Relaxed crystal structures

Sc2NiAl4Ge2 (I4/mmm), relaxed in r2SCAN:
{"group": "I4/mmm", "cell": {"a": 4.026, "c": 18.692}, "sites": [["Sc", "4e", 0, 0, 0.1864], ["Ni", "2a", 0, 0, 0], ["Al", "8g", 0, 0.5, 0.07], ["Ge", "4e", 0, 0, 0.332]]}

V6NiGe (Pm-3), relaxed in PBEsol:
{"group": "Pm-3", "cell": {"a": 4.659}, "sites": [["Ge", "1a", 0, 0, 0], ["Ni", "1b", 0.5, 0.5, 0.5], ["V", "6f", 0.2562, 0, 0.5]]}

LiNi2Ge (Fm-3m), no spin, relaxed in r2SCAN:
{"group": "Fm-3m", "cell": {"a": 5.618}, "sites": [["Ge", "4a", 0, 0, 0], ["Li", "4b", 0.5, 0.5, 0.5], ["Ni", "8c", 0.25, 0.25, 0.25]]}

Zr4NiGe (I422), relaxed in PBEsol:
{"group": "I422", "cell": {"a": 6.503, "c": 5.279}, "sites": [["Ni", "2a", 0, 0, 0], ["Ge", "2b", 0, 0, 0.5], ["Zr", "8j", 0.1582, 0.6582, 0.25]]}

Ni4Zn2AlGe (I4/mmm), relaxed in r2SCAN:
{"group": "I4/mmm", "cell": {"a": 5.794, "c": 5.593}, "sites": [["Ge", "2a", 0, 0, 0], ["Al", "2b", 0, 0, 0.5], ["Zn", "4c", 0, 0.5, 0], ["Ni", "8f", 0.25, 0.25, 0.25]]}

Ni4Zn2AlGe (P4/mmm), relaxed in r2SCAN:
{"group": "P4/mmm", "cell": {"a": 4.04, "c": 5.744}, "sites": [["Ge", "1a", 0, 0, 0], ["Al", "1d", 0.5, 0.5, 0.5], ["Zn", "1b", 0, 0, 0.5], ["Zn", "1c", 0.5, 0.5, 0], ["Ni", "4i", 0, 0.5, 0.2458]]}

Ni4Zn2AlGe (P4/mmm), relaxed in PBEsol:
{"group": "P4/mmm", "cell": {"a": 4.032, "c": 5.74}, "sites": [["Ge", "1a", 0, 0, 0], ["Al", "1d", 0.5, 0.5, 0.5], ["Zn", "1b", 0, 0, 0.5], ["Zn", "1c", 0.5, 0.5, 0], ["Ni", "4i", 0, 0.5, 0.2452]]}

Zr4Ni3Ge (Pmm2), relaxed in PBEsol:
{"group": "Pmm2", "cell": {"a": 3.488, "b": 3.922, "c": 9.823}, "sites": [["Zr", "1a", 0, 0, 0.14], ["Zr", "1b", 0, 0.5, 0.8647], ["Zr", "1c", 0.5, 0, 0.6543], ["Zr", "1d", 0.5, 0.5, 0.3535], ["Ge", "1a", 0, 0, 0.428], ["Ni", "1b", 0, 0.5, 0.589], ["Ni", "1c", 0.5, 0, 0.9241], ["Ni", "1d", 0.5, 0.5, 0.0777]]}

Zr4Ni3Ge (Pm), relaxed in PBEsol:
{"group": "Pm", "cell": {"a": 7.083, "b": 3.84, "c": 5.247, "beta": 108.94}, "sites": [["Ge", "1a", 0.9625, 0, 0.35], ["Ni", "1a", 0.4596, 0, 0.3501], ["Ni", "1b", 0.0448, 0.5, 0.6568], ["Ni", "1b", 0.5339, 0.5, 0.6673], ["Zr", "1a", 0.327, 0, 0.7873], ["Zr", "1a", 0.813, 0, 0.7921], ["Zr", "1b", 0.1901, 0.5, 0.2036], ["Zr", "1b", 0.6654, 0.5, 0.2299]]}

Th4Ni3Ge (Pmm2), relaxed in r2SCAN:
{"group": "Pmm2", "cell": {"a": 3.904, "b": 4.136, "c": 11.149}, "sites": [["Th", "1a", 0, 0, 0.139], ["Th", "1b", 0, 0.5, 0.8682], ["Th", "1c", 0.5, 0, 0.6522], ["Th", "1d", 0.5, 0.5, 0.3543], ["Ge", "1a", 0, 0, 0.4397], ["Ni", "1b", 0, 0.5, 0.5729], ["Ni", "1c", 0.5, 0, 0.934], ["Ni", "1d", 0.5, 0.5, 0.0736]]}

Ti2Ni4AlGe (P4/mmm), relaxed in r2SCAN:
{"group": "P4/mmm", "cell": {"a": 4.108, "c": 5.888}, "sites": [["Ge", "1a", 0, 0, 0], ["Al", "1d", 0.5, 0.5, 0.5], ["Ti", "1b", 0, 0, 0.5], ["Ti", "1c", 0.5, 0.5, 0], ["Ni", "4i", 0, 0.5, 0.2511]]}

Ni4Zn2AlGe (R-3m), relaxed in r2SCAN:
{"group": "R-3m", "cell": {"a": 4.054, "c": 19.79}, "sites": [["Ge", "3a", 0, 0, 0], ["Al", "3b", 0, 0, 0.5], ["Zn", "6c", 0, 0, 0.246], ["Ni", "6c", 0, 0, 0.1221], ["Ni", "6c", 0, 0, 0.373]]}

Ni4Zn2AlGe (Pmmm), relaxed in r2SCAN:
{"group": "Pmmm", "cell": {"a": 2.941, "b": 3.998, "c": 8.006}, "sites": [["Ni", "1a", 0, 0, 0], ["Ni", "1c", 0, 0, 0.5], ["Ni", "2r", 0, 0.5, 0.2554], ["Zn", "2s", 0.5, 0, 0.2444], ["Al", "1f", 0.5, 0.5, 0], ["Ge", "1h", 0.5, 0.5, 0.5]]}
